Relaxed structures from a DFT study of Mo((CH3)3CNH2)((CH3)3CN)(NH) adsorbed on Mo/N-terminated β-Mo2N(001)

They can include metastable forms and reference structures, such as a clean host or a free molecule. Learned potentials proposed many of the starting structures, and made any amorphous part.

A slab (C8H21Mo109N57), relaxed in rev-vdW-DF2 with the first 108 atoms held:
195
Lattice="12.7318 0 0 0 12.7318 0 0 0 30" pbc="T T F"
Mo 2.132 0 6
Mo 6.376 0 6
Mo 10.62 0 6
Mo 2.132 4.244 6
Mo 6.376 4.244 6
Mo 10.62 4.244 6
Mo 2.132 8.488 6
Mo 6.376 8.488 6
Mo 10.62 8.488 6
N 0.01 0 6.094
N 4.254 0 6.094
N 8.498 0 6.094
N 0.01 4.244 6.094
N 4.254 4.244 6.094
N 8.498 4.244 6.094
N 0.01 8.488 6.094
N 4.254 8.488 6.094
N 8.498 8.488 6.094
Mo 0.01 2.122 6.189
Mo 4.254 2.122 6.189
Mo 8.498 2.122 6.189
Mo 0.01 6.366 6.189
Mo 4.254 6.366 6.189
Mo 8.498 6.366 6.189
Mo 0.01 10.61 6.189
Mo 4.254 10.61 6.189
Mo 8.498 10.61 6.189
Mo 2.132 2.122 7.997
Mo 6.376 2.122 7.997
Mo 10.62 2.122 7.997
Mo 2.132 6.366 7.997
Mo 6.376 6.366 7.997
Mo 10.62 6.366 7.997
Mo 2.132 10.61 7.997
Mo 6.376 10.61 7.997
Mo 10.62 10.61 7.997
N 2.132 0 8.091
N 6.376 0 8.091
N 10.62 0 8.091
N 2.132 4.244 8.091
N 6.376 4.244 8.091
N 10.62 4.244 8.091
N 2.132 8.488 8.091
N 6.376 8.488 8.091
N 10.62 8.488 8.091
Mo 0.01 0 8.185
Mo 4.254 0 8.185
Mo 8.498 0 8.185
Mo 0.01 4.244 8.185
Mo 4.254 4.244 8.185
Mo 8.498 4.244 8.185
Mo 0.01 8.488 8.185
Mo 4.254 8.488 8.185
Mo 8.498 8.488 8.185
Mo 0.01 2.122 9.993
Mo 4.254 2.122 9.993
Mo 8.498 2.122 9.993
Mo 0.01 6.366 9.993
Mo 4.254 6.366 9.993
Mo 8.498 6.366 9.993
Mo 0.01 10.61 9.993
Mo 4.254 10.61 9.993
Mo 8.498 10.61 9.993
N 2.132 2.122 10.088
N 6.376 2.122 10.088
N 10.62 2.122 10.088
N 2.132 6.366 10.088
N 6.376 6.366 10.088
N 10.62 6.366 10.088
N 2.132 10.61 10.088
N 6.376 10.61 10.088
N 10.62 10.61 10.088
Mo 2.132 0 10.182
Mo 6.376 0 10.182
Mo 10.62 0 10.182
Mo 2.132 4.244 10.182
Mo 6.376 4.244 10.182
Mo 10.62 4.244 10.182
Mo 2.132 8.488 10.182
Mo 6.376 8.488 10.182
Mo 10.62 8.488 10.182
Mo 0.01 0 11.99
Mo 4.254 0 11.99
Mo 8.498 0 11.99
Mo 0.01 4.244 11.99
Mo 4.254 4.244 11.99
Mo 8.498 4.244 11.99
Mo 0.01 8.488 11.99
Mo 4.254 8.488 11.99
Mo 8.498 8.488 11.99
N 0.01 2.122 12.084
N 4.254 2.122 12.084
N 8.498 2.122 12.084
N 0.01 6.366 12.084
N 4.254 6.366 12.084
N 8.498 6.366 12.084
N 0.01 10.61 12.084
N 4.254 10.61 12.084
N 8.498 10.61 12.084
Mo 2.132 2.122 12.178
Mo 6.376 2.122 12.178
Mo 10.62 2.122 12.178
Mo 2.132 6.366 12.178
Mo 6.376 6.366 12.178
Mo 10.62 6.366 12.178
Mo 2.132 10.61 12.178
Mo 6.376 10.61 12.178
Mo 10.62 10.61 12.178
N 8.495 -0.001 14.028
N 0.015 4.244 14.047
N 8.501 4.251 14.049
Mo 10.616 4.278 14.039
N 0.005 0.006 14.051
N 4.253 -0.001 14.058
Mo 6.397 0 14.135
N 4.254 4.242 14.054
Mo 6.397 4.249 14.133
N 0.008 8.493 14.055
Mo 2.133 8.489 14.142
N 4.256 8.485 14.06
N 8.496 8.493 14.053
Mo 10.622 8.494 14.145
Mo 10.592 12.709 14.108
Mo 2.132 0.007 14.16
Mo 0.106 2.124 14.222
Mo 2.129 4.234 14.156
Mo 6.376 8.476 14.166
Mo 4.25 2.12 14.259
Mo 8.459 2.127 14.254
Mo 4.272 6.367 14.26
Mo 8.507 6.363 14.267
Mo 12.724 6.368 14.254
Mo 4.268 10.608 14.262
Mo 8.511 10.626 14.27
Mo 12.721 10.614 14.26
Mo 0.041 0.012 16.048
Mo 2.118 2.12 15.98
Mo 6.358 2.111 15.984
Mo 10.552 2.147 16.013
Mo 4.213 4.253 16.048
Mo 2.131 6.376 15.961
Mo 6.391 6.355 15.982
Mo 10.641 6.361 15.959
Mo 8.515 8.498 16.039
Mo 2.132 10.6 15.967
Mo 6.365 10.602 15.969
Mo 10.635 10.619 15.971
Mo 0.079 4.242 16.051
N 10.675 4.297 16.145
Mo 4.252 8.499 16.058
Mo 12.727 8.484 16.053
Mo 4.222 12.704 16.059
Mo 8.468 0.082 16.166
Mo 8.473 4.145 16.203
N 6.33 4.228 16.246
N 10.661 12.694 16.235
N 2.135 -0.001 16.341
N 2.126 8.486 16.298
N 6.384 8.487 16.322
N 10.619 8.493 16.322
N 6.333 12.712 16.259
N 2.148 4.245 16.35
Mo 9.18 2.214 18.077
H 7.108 6.42 18.148
N 8.38 0.493 18.206
N 8.532 4.042 18.227
H 12.626 0.436 18.723
H 11.722 2.749 18.678
H 6.015 5.059 18.67
H 7.612 0.152 18.796
H 9.491 6.476 18.792
C 6.845 5.711 18.972
H 10.962 12.552 18.984
C 8.097 4.895 19.338
N 10.993 2.518 19.379
C 11.858 0.209 19.489
C 9.236 5.872 19.681
H 6.517 6.337 19.817
H 10.849 3.382 19.92
H 10.148 5.342 19.997
H 12.265 12.157 20.144
H 0.839 2.251 20.191
C 11.541 1.461 20.306
H 6.936 3.328 20.311
H 8.938 6.555 20.493
C 7.755 4.022 20.558
H 9.555 0.789 20.886
H 8.625 3.427 20.875
C 0.084 2.01 20.956
C 10.479 1.154 21.36
H 7.442 4.642 21.412
H 12.605 2.923 21.535
H 0.517 1.266 21.639
H 10.845 0.376 22.046
H 10.241 2.047 21.96

A slab (C8H21Mo109N57), relaxed in rev-vdW-DF2 with the first 108 atoms held:
195
Lattice="12.7318 0 0 0 12.7318 0 0 0 30" pbc="T T F"
Mo 2.132 0 6
Mo 6.376 0 6
Mo 10.62 0 6
Mo 2.132 4.244 6
Mo 6.376 4.244 6
Mo 10.62 4.244 6
Mo 2.132 8.488 6
Mo 6.376 8.488 6
Mo 10.62 8.488 6
N 0.01 0 6.094
N 4.254 0 6.094
N 8.498 0 6.094
N 0.01 4.244 6.094
N 4.254 4.244 6.094
N 8.498 4.244 6.094
N 0.01 8.488 6.094
N 4.254 8.488 6.094
N 8.498 8.488 6.094
Mo 0.01 2.122 6.189
Mo 4.254 2.122 6.189
Mo 8.498 2.122 6.189
Mo 0.01 6.366 6.189
Mo 4.254 6.366 6.189
Mo 8.498 6.366 6.189
Mo 0.01 10.61 6.189
Mo 4.254 10.61 6.189
Mo 8.498 10.61 6.189
Mo 2.132 2.122 7.997
Mo 6.376 2.122 7.997
Mo 10.62 2.122 7.997
Mo 2.132 6.366 7.997
Mo 6.376 6.366 7.997
Mo 10.62 6.366 7.997
Mo 2.132 10.61 7.997
Mo 6.376 10.61 7.997
Mo 10.62 10.61 7.997
N 2.132 0 8.091
N 6.376 0 8.091
N 10.62 0 8.091
N 2.132 4.244 8.091
N 6.376 4.244 8.091
N 10.62 4.244 8.091
N 2.132 8.488 8.091
N 6.376 8.488 8.091
N 10.62 8.488 8.091
Mo 0.01 0 8.185
Mo 4.254 0 8.185
Mo 8.498 0 8.185
Mo 0.01 4.244 8.185
Mo 4.254 4.244 8.185
Mo 8.498 4.244 8.185
Mo 0.01 8.488 8.185
Mo 4.254 8.488 8.185
Mo 8.498 8.488 8.185
Mo 0.01 2.122 9.993
Mo 4.254 2.122 9.993
Mo 8.498 2.122 9.993
Mo 0.01 6.366 9.993
Mo 4.254 6.366 9.993
Mo 8.498 6.366 9.993
Mo 0.01 10.61 9.993
Mo 4.254 10.61 9.993
Mo 8.498 10.61 9.993
N 2.132 2.122 10.088
N 6.376 2.122 10.088
N 10.62 2.122 10.088
N 2.132 6.366 10.088
N 6.376 6.366 10.088
N 10.62 6.366 10.088
N 2.132 10.61 10.088
N 6.376 10.61 10.088
N 10.62 10.61 10.088
Mo 2.132 0 10.182
Mo 6.376 0 10.182
Mo 10.62 0 10.182
Mo 2.132 4.244 10.182
Mo 6.376 4.244 10.182
Mo 10.62 4.244 10.182
Mo 2.132 8.488 10.182
Mo 6.376 8.488 10.182
Mo 10.62 8.488 10.182
Mo 0.01 0 11.99
Mo 4.254 0 11.99
Mo 8.498 0 11.99
Mo 0.01 4.244 11.99
Mo 4.254 4.244 11.99
Mo 8.498 4.244 11.99
Mo 0.01 8.488 11.99
Mo 4.254 8.488 11.99
Mo 8.498 8.488 11.99
N 0.01 2.122 12.084
N 4.254 2.122 12.084
N 8.498 2.122 12.084
N 0.01 6.366 12.084
N 4.254 6.366 12.084
N 8.498 6.366 12.084
N 0.01 10.61 12.084
N 4.254 10.61 12.084
N 8.498 10.61 12.084
Mo 2.132 2.122 12.178
Mo 6.376 2.122 12.178
Mo 10.62 2.122 12.178
Mo 2.132 6.366 12.178
Mo 6.376 6.366 12.178
Mo 10.62 6.366 12.178
Mo 2.132 10.61 12.178
Mo 6.376 10.61 12.178
Mo 10.62 10.61 12.178
N 0.01 0 14.038
N 0.01 4.244 14.044
N 0.01 8.49 14.031
N 4.253 8.497 14.045
N 4.253 12.727 14.048
Mo 2.118 0.021 14.083
Mo 2.136 4.242 14.147
N 4.253 4.245 14.058
Mo 6.377 4.24 14.141
N 8.501 4.243 14.059
Mo 2.122 8.477 14.054
N 8.491 8.493 14.057
Mo 10.639 8.502 14.132
N 8.495 12.728 14.054
Mo 10.641 12.722 14.136
Mo 10.618 4.241 14.156
Mo 6.369 8.502 14.162
Mo 4.336 10.611 14.229
Mo 8.456 10.609 14.246
Mo 6.372 12.72 14.158
Mo 0.024 2.121 14.263
Mo 4.236 2.121 14.262
Mo 8.499 2.12 14.259
Mo 0.017 6.376 14.259
Mo 4.237 6.37 14.258
Mo 8.512 6.367 14.259
Mo 12.716 10.609 14.265
Mo 4.304 0.004 16.047
Mo 8.467 0.011 16.05
Mo 2.139 2.118 15.967
Mo 6.375 2.126 15.962
Mo 10.634 2.119 15.97
Mo 0.022 4.267 16.026
Mo 2.144 6.383 15.957
Mo 6.378 6.36 15.963
Mo 10.606 6.36 15.962
Mo 4.308 8.478 16.046
Mo 6.38 10.61 15.979
Mo 10.718 10.608 16.049
Mo 4.247 4.253 16.054
Mo 8.491 4.252 16.056
Mo 8.48 8.469 16.055
Mo 2.005 10.611 16.098
N 2.182 0.039 16.195
N 10.575 0.006 16.249
N 2.177 8.463 16.162
Mo 12.691 8.528 16.183
Mo 12.72 12.67 16.186
N 6.371 4.242 16.299
N 2.13 4.256 16.315
N 10.624 4.253 16.311
N 10.571 8.465 16.267
N 6.392 8.49 16.352
N 6.386 12.726 16.353
H 11.436 2.269 17.966
Mo 0.308 10.625 17.995
N 0.07 8.703 18.185
H 1.054 2.357 18.278
N 0.044 12.545 18.261
H 3.053 9.075 18.601
H 10.375 0.966 18.702
C 11.219 1.647 18.872
H 12.695 7.979 18.9
H 3.204 11.617 18.91
C 12.507 0.875 19.233
C 0.96 1.856 19.264
H 1.9 1.329 19.476
H 10.947 2.371 19.657
C 3.185 8.949 19.687
H 4.255 8.817 19.905
H 0.81 2.646 20.019
H 2.656 8.028 19.985
C 3.37 11.44 19.985
N 1.178 10.322 20.121
H 4.452 11.341 20.16
H 0.708 9.457 20.416
C 2.648 10.169 20.432
H 3.013 12.319 20.545
H 11.604 12.198 20.645
C 12.295 0.323 20.659
H 0.81 11.063 20.725
H 0.522 0.033 21.116
H 11.868 1.097 21.314
C 2.806 9.973 21.945
H 3.868 9.863 22.21
H 2.278 9.068 22.284
H 2.407 10.837 22.501

A slab (C8H21Mo109N57), relaxed in rev-vdW-DF2 with the first 108 atoms held:
195
Lattice="12.7318 0 0 0 12.7318 0 0 0 30" pbc="T T F"
Mo 2.132 0 6
Mo 6.376 0 6
Mo 10.62 0 6
Mo 2.132 4.244 6
Mo 6.376 4.244 6
Mo 10.62 4.244 6
Mo 2.132 8.488 6
Mo 6.376 8.488 6
Mo 10.62 8.488 6
N 0.01 0 6.094
N 4.254 0 6.094
N 8.498 0 6.094
N 0.01 4.244 6.094
N 4.254 4.244 6.094
N 8.498 4.244 6.094
N 0.01 8.488 6.094
N 4.254 8.488 6.094
N 8.498 8.488 6.094
Mo 0.01 2.122 6.189
Mo 4.254 2.122 6.189
Mo 8.498 2.122 6.189
Mo 0.01 6.366 6.189
Mo 4.254 6.366 6.189
Mo 8.498 6.366 6.189
Mo 0.01 10.61 6.189
Mo 4.254 10.61 6.189
Mo 8.498 10.61 6.189
Mo 2.132 2.122 7.997
Mo 6.376 2.122 7.997
Mo 10.62 2.122 7.997
Mo 2.132 6.366 7.997
Mo 6.376 6.366 7.997
Mo 10.62 6.366 7.997
Mo 2.132 10.61 7.997
Mo 6.376 10.61 7.997
Mo 10.62 10.61 7.997
N 2.132 0 8.091
N 6.376 0 8.091
N 10.62 0 8.091
N 2.132 4.244 8.091
N 6.376 4.244 8.091
N 10.62 4.244 8.091
N 2.132 8.488 8.091
N 6.376 8.488 8.091
N 10.62 8.488 8.091
Mo 0.01 0 8.185
Mo 4.254 0 8.185
Mo 8.498 0 8.185
Mo 0.01 4.244 8.185
Mo 4.254 4.244 8.185
Mo 8.498 4.244 8.185
Mo 0.01 8.488 8.185
Mo 4.254 8.488 8.185
Mo 8.498 8.488 8.185
Mo 0.01 2.122 9.993
Mo 4.254 2.122 9.993
Mo 8.498 2.122 9.993
Mo 0.01 6.366 9.993
Mo 4.254 6.366 9.993
Mo 8.498 6.366 9.993
Mo 0.01 10.61 9.993
Mo 4.254 10.61 9.993
Mo 8.498 10.61 9.993
N 2.132 2.122 10.088
N 6.376 2.122 10.088
N 10.62 2.122 10.088
N 2.132 6.366 10.088
N 6.376 6.366 10.088
N 10.62 6.366 10.088
N 2.132 10.61 10.088
N 6.376 10.61 10.088
N 10.62 10.61 10.088
Mo 2.132 0 10.182
Mo 6.376 0 10.182
Mo 10.62 0 10.182
Mo 2.132 4.244 10.182
Mo 6.376 4.244 10.182
Mo 10.62 4.244 10.182
Mo 2.132 8.488 10.182
Mo 6.376 8.488 10.182
Mo 10.62 8.488 10.182
Mo 0.01 0 11.99
Mo 4.254 0 11.99
Mo 8.498 0 11.99
Mo 0.01 4.244 11.99
Mo 4.254 4.244 11.99
Mo 8.498 4.244 11.99
Mo 0.01 8.488 11.99
Mo 4.254 8.488 11.99
Mo 8.498 8.488 11.99
N 0.01 2.122 12.084
N 4.254 2.122 12.084
N 8.498 2.122 12.084
N 0.01 6.366 12.084
N 4.254 6.366 12.084
N 8.498 6.366 12.084
N 0.01 10.61 12.084
N 4.254 10.61 12.084
N 8.498 10.61 12.084
Mo 2.132 2.122 12.178
Mo 6.376 2.122 12.178
Mo 10.62 2.122 12.178
Mo 2.132 6.366 12.178
Mo 6.376 6.366 12.178
Mo 10.62 6.366 12.178
Mo 2.132 10.61 12.178
Mo 6.376 10.61 12.178
Mo 10.62 10.61 12.178
N 4.257 0.007 14.049
Mo 6.373 0.034 14.038
N 8.503 0 14.047
N 4.251 8.487 14.027
Mo 2.153 0.005 14.133
N 0.012 4.241 14.06
N 4.252 4.249 14.052
N 8.496 4.249 14.055
Mo 10.62 4.245 14.142
Mo 6.378 4.25 14.144
N 0.008 8.488 14.058
Mo 2.153 8.488 14.134
Mo 6.348 8.466 14.109
N 8.493 8.494 14.052
N 0.01 12.73 14.054
Mo 2.132 4.232 14.166
Mo 10.62 8.495 14.16
Mo 8.594 10.611 14.222
Mo 10.617 12.722 14.156
Mo 0.028 2.123 14.26
Mo 4.263 2.119 14.267
Mo 8.48 2.123 14.254
Mo 0.024 6.364 14.262
Mo 4.267 6.382 14.27
Mo 8.476 6.37 14.26
Mo 0.006 10.608 14.259
Mo 4.215 10.615 14.255
Mo 12.701 0.009 16.048
Mo 2.147 2.112 15.982
Mo 6.397 2.116 15.959
Mo 10.619 2.131 15.961
Mo 4.271 4.254 16.039
Mo 2.12 6.358 15.968
Mo 6.391 6.375 15.971
Mo 10.62 6.356 15.967
Mo 8.528 8.5 16.049
Mo 2.114 10.599 15.984
Mo 6.308 10.635 16.016
Mo 10.605 10.607 15.98
N 6.431 0.053 16.143
Mo 8.483 4.239 16.053
Mo 0.008 4.255 16.058
Mo 12.71 8.459 16.059
Mo 8.567 12.729 16.052
N 6.417 8.45 16.236
Mo 4.224 8.567 16.165
Mo 4.228 12.633 16.204
N 2.086 12.716 16.247
N 2.14 4.243 16.322
N 6.375 4.249 16.322
N 10.614 4.242 16.298
N 2.089 8.467 16.258
N 10.622 8.487 16.341
N 10.636 0.001 16.351
H 2.873 2.182 18.146
Mo 4.932 10.701 18.076
N 4.133 8.98 18.204
N 4.29 12.532 18.227
H 1.776 0.824 18.671
H 8.373 8.913 18.745
H 7.47 11.223 18.704
H 5.255 2.233 18.791
H 3.363 8.639 18.792
C 2.608 1.475 18.971
H 6.705 8.296 18.976
C 3.858 0.655 19.337
N 6.734 10.992 19.398
C 7.595 8.68 19.497
C 5 1.629 19.679
H 2.282 2.103 19.815
H 6.59 11.853 19.944
H 5.912 1.096 19.992
H 7.991 7.89 20.151
H 9.298 10.712 20.249
C 7.266 9.924 20.322
H 2.695 11.823 20.311
H 4.706 2.312 20.492
C 3.513 12.517 20.558
H 5.27 9.248 20.863
H 4.382 11.922 20.878
C 8.53 10.465 20.998
H 3.199 0.407 21.41
C 6.186 9.606 21.356
H 8.311 11.371 21.585
H 8.951 9.712 21.681
H 6.541 8.82 22.037
H 5.941 10.492 21.963

A slab (C8H21Mo109N57), relaxed in rev-vdW-DF2 with the first 108 atoms held:
195
Lattice="12.7318 0 0 0 12.7318 0 0 0 30" pbc="T T F"
Mo 2.132 0 6
Mo 6.376 0 6
Mo 10.62 0 6
Mo 2.132 4.244 6
Mo 6.376 4.244 6
Mo 10.62 4.244 6
Mo 2.132 8.488 6
Mo 6.376 8.488 6
Mo 10.62 8.488 6
N 0.01 0 6.094
N 4.254 0 6.094
N 8.498 0 6.094
N 0.01 4.244 6.094
N 4.254 4.244 6.094
N 8.498 4.244 6.094
N 0.01 8.488 6.094
N 4.254 8.488 6.094
N 8.498 8.488 6.094
Mo 0.01 2.122 6.189
Mo 4.254 2.122 6.189
Mo 8.498 2.122 6.189
Mo 0.01 6.366 6.189
Mo 4.254 6.366 6.189
Mo 8.498 6.366 6.189
Mo 0.01 10.61 6.189
Mo 4.254 10.61 6.189
Mo 8.498 10.61 6.189
Mo 2.132 2.122 7.997
Mo 6.376 2.122 7.997
Mo 10.62 2.122 7.997
Mo 2.132 6.366 7.997
Mo 6.376 6.366 7.997
Mo 10.62 6.366 7.997
Mo 2.132 10.61 7.997
Mo 6.376 10.61 7.997
Mo 10.62 10.61 7.997
N 2.132 0 8.091
N 6.376 0 8.091
N 10.62 0 8.091
N 2.132 4.244 8.091
N 6.376 4.244 8.091
N 10.62 4.244 8.091
N 2.132 8.488 8.091
N 6.376 8.488 8.091
N 10.62 8.488 8.091
Mo 0.01 0 8.185
Mo 4.254 0 8.185
Mo 8.498 0 8.185
Mo 0.01 4.244 8.185
Mo 4.254 4.244 8.185
Mo 8.498 4.244 8.185
Mo 0.01 8.488 8.185
Mo 4.254 8.488 8.185
Mo 8.498 8.488 8.185
Mo 0.01 2.122 9.993
Mo 4.254 2.122 9.993
Mo 8.498 2.122 9.993
Mo 0.01 6.366 9.993
Mo 4.254 6.366 9.993
Mo 8.498 6.366 9.993
Mo 0.01 10.61 9.993
Mo 4.254 10.61 9.993
Mo 8.498 10.61 9.993
N 2.132 2.122 10.088
N 6.376 2.122 10.088
N 10.62 2.122 10.088
N 2.132 6.366 10.088
N 6.376 6.366 10.088
N 10.62 6.366 10.088
N 2.132 10.61 10.088
N 6.376 10.61 10.088
N 10.62 10.61 10.088
Mo 2.132 0 10.182
Mo 6.376 0 10.182
Mo 10.62 0 10.182
Mo 2.132 4.244 10.182
Mo 6.376 4.244 10.182
Mo 10.62 4.244 10.182
Mo 2.132 8.488 10.182
Mo 6.376 8.488 10.182
Mo 10.62 8.488 10.182
Mo 0.01 0 11.99
Mo 4.254 0 11.99
Mo 8.498 0 11.99
Mo 0.01 4.244 11.99
Mo 4.254 4.244 11.99
Mo 8.498 4.244 11.99
Mo 0.01 8.488 11.99
Mo 4.254 8.488 11.99
Mo 8.498 8.488 11.99
N 0.01 2.122 12.084
N 4.254 2.122 12.084
N 8.498 2.122 12.084
N 0.01 6.366 12.084
N 4.254 6.366 12.084
N 8.498 6.366 12.084
N 0.01 10.61 12.084
N 4.254 10.61 12.084
N 8.498 10.61 12.084
Mo 2.132 2.122 12.178
Mo 6.376 2.122 12.178
Mo 10.62 2.122 12.178
Mo 2.132 6.366 12.178
Mo 6.376 6.366 12.178
Mo 10.62 6.366 12.178
Mo 2.132 10.61 12.178
Mo 6.376 10.61 12.178
Mo 10.62 10.61 12.178
N 4.255 0.005 14.048
N 8.498 0 14.035
N 4.255 4.234 14.045
N 8.497 4.243 14.035
N 8.499 8.489 14.046
N 0.013 0.003 14.053
Mo 10.601 0.007 14.127
N 0.016 4.24 14.058
Mo 10.599 4.233 14.135
Mo 6.386 4.258 14.052
N 0.007 8.49 14.059
Mo 2.131 8.492 14.141
N 4.254 8.486 14.057
Mo 6.373 8.488 14.142
Mo 6.391 12.712 14.08
Mo 2.136 0.013 14.158
Mo 0.052 2.124 14.246
Mo 4.17 2.119 14.227
Mo 2.139 4.23 14.162
Mo 10.621 8.497 14.16
Mo 8.521 2.123 14.267
Mo 4.269 6.362 14.257
Mo 8.487 6.356 14.261
Mo 12.725 6.365 14.258
Mo 0.004 10.611 14.261
Mo 4.272 10.61 14.26
Mo 8.484 10.612 14.267
Mo 2.129 2.123 15.979
Mo 10.54 2.131 16.036
Mo 4.2 4.253 16.045
Mo 6.36 6.348 15.958
Mo 2.129 6.372 15.963
Mo 10.633 6.375 15.964
Mo 8.477 8.461 16.03
Mo 2.131 10.604 15.963
Mo 6.363 10.611 15.967
Mo 10.602 10.615 15.982
Mo 0.052 12.723 16.048
Mo 4.213 12.72 16.047
Mo 6.496 2.117 16.097
Mo 0.028 4.263 16.055
Mo 0.019 8.476 16.055
Mo 4.267 8.479 16.053
Mo 8.528 0.048 16.182
N 10.674 0.008 16.229
Mo 8.55 4.203 16.188
N 6.33 4.267 16.161
N 6.332 12.683 16.201
N 10.668 4.271 16.272
N 2.14 8.489 16.299
N 6.378 8.476 16.318
N 10.614 8.482 16.311
N 2.131 0.005 16.352
N 2.116 4.242 16.352
Mo 8.171 2.105 17.978
H 9.468 10.346 17.98
N 8.573 0.209 18.232
N 8.428 4.016 18.197
H 10.938 11.413 18.304
H 5.073 1.352 18.711
H 5.577 3.866 18.653
C 10.024 10.957 18.729
H 8.624 4.707 18.926
H 7.31 10.771 19.154
C 9.072 12.043 19.278
H 10.35 10.267 19.522
C 5.417 3.898 19.741
H 10.697 0.647 19.835
C 4.914 1.434 19.799
H 4.362 4.138 19.944
C 7.874 11.324 19.924
H 3.849 1.645 19.976
N 7.223 2.241 20.084
H 6.038 4.715 20.144
C 9.882 0.098 20.33
H 5.153 0.462 20.261
C 5.773 2.557 20.377
H 7.176 12.037 20.39
H 7.435 1.353 20.554
H 7.798 2.954 20.553
H 8.206 10.611 20.696
H 9.269 0.828 20.878
H 10.319 12.147 21.076
C 5.596 2.628 21.9
H 4.549 2.847 22.154
H 6.222 3.423 22.334
H 5.866 1.672 22.375
